Relaxed structures: Al0.625Ga0.375As/Al0.1875Ga0.8125As on GaAs(001)

Each layer is strained to the substrate's lattice, and an alloy is one quasirandom cell.

A superlattice of the two layers (Al21As48Ga27), relaxed in r2SCAN:
96
Lattice="7.9917 0 0 0 7.9917 0 0 0 33.9737" pbc="T T T"
Al 4 0 0.711
Al 7.989 0 0.707
Ga 3.999 3.996 0.706
Al 7.988 3.996 0.704
As 1.998 0 2.126
As 5.995 0 2.13
As 1.996 3.996 2.125
As 5.995 3.996 2.128
Al 1.999 1.999 3.545
Al 5.993 1.999 3.545
Al 1.999 5.993 3.545
Al 5.993 5.993 3.545
As 3.997 1.998 4.96
As 7.991 1.997 4.96
As 3.997 5.994 4.96
As 7.991 5.995 4.96
Al 0.003 0 6.379
Ga 3.996 0 6.381
Ga 0.001 3.996 6.378
Ga 3.995 3.996 6.379
As 1.998 0 7.797
As 5.995 0 7.795
As 1.998 3.996 7.796
As 5.993 3.996 7.795
Al 1.998 1.999 9.207
Ga 5.992 1.999 9.212
Al 1.998 5.993 9.207
Ga 5.992 5.993 9.212
As 0.002 1.998 10.627
As 3.993 1.996 10.628
As 0.002 5.994 10.627
As 3.993 5.995 10.628
Al 4 0 12.048
Al 7.989 0 12.044
Ga 3.999 3.996 12.044
Al 7.988 3.996 12.042
As 1.998 0 13.464
As 5.995 0 13.467
As 1.996 3.996 13.463
As 5.995 3.996 13.466
Al 1.999 1.999 14.883
Al 5.993 1.999 14.883
Al 1.999 5.993 14.883
Al 5.993 5.993 14.883
As 3.997 1.998 16.298
As 7.991 1.997 16.297
As 3.997 5.994 16.298
As 7.991 5.995 16.297
Al 0 0 17.713
Ga 3.996 0 17.716
Ga 0 3.996 17.711
Ga 3.996 3.996 17.714
As 1.998 0 19.126
As 5.994 0 19.126
As 1.999 3.996 19.126
As 5.993 3.996 19.126
Ga 2.001 1.998 20.54
Ga 5.991 1.998 20.54
Ga 2.001 5.994 20.54
Ga 5.991 5.994 20.54
As 0 1.998 21.955
As 3.996 1.999 21.958
As 0 5.994 21.955
As 3.996 5.993 21.958
Al 0 0 23.364
Ga 3.996 0 23.373
Al 0 3.996 23.364
Ga 3.996 3.996 23.373
As 1.996 0 24.783
As 5.996 0 24.783
As 1.997 3.996 24.781
As 5.995 3.996 24.781
Ga 2.002 2 26.198
Ga 5.99 2 26.198
Ga 2.002 5.992 26.198
Ga 5.99 5.992 26.198
As 0 1.997 27.611
As 3.996 1.998 27.614
As 0 5.995 27.611
As 3.996 5.994 27.614
Al 0 0 29.025
Ga 3.996 0 29.028
Ga 0 3.996 29.022
Ga 3.996 3.996 29.025
As 1.998 0 30.438
As 5.994 0 30.438
As 1.999 3.996 30.437
As 5.993 3.996 30.437
Ga 2.001 1.998 31.852
Ga 5.991 1.998 31.852
Ga 2.001 5.994 31.852
Ga 5.991 5.994 31.852
As 0 1.998 33.267
As 3.996 1.999 33.269
As 0 5.994 33.267
As 3.996 5.993 33.269
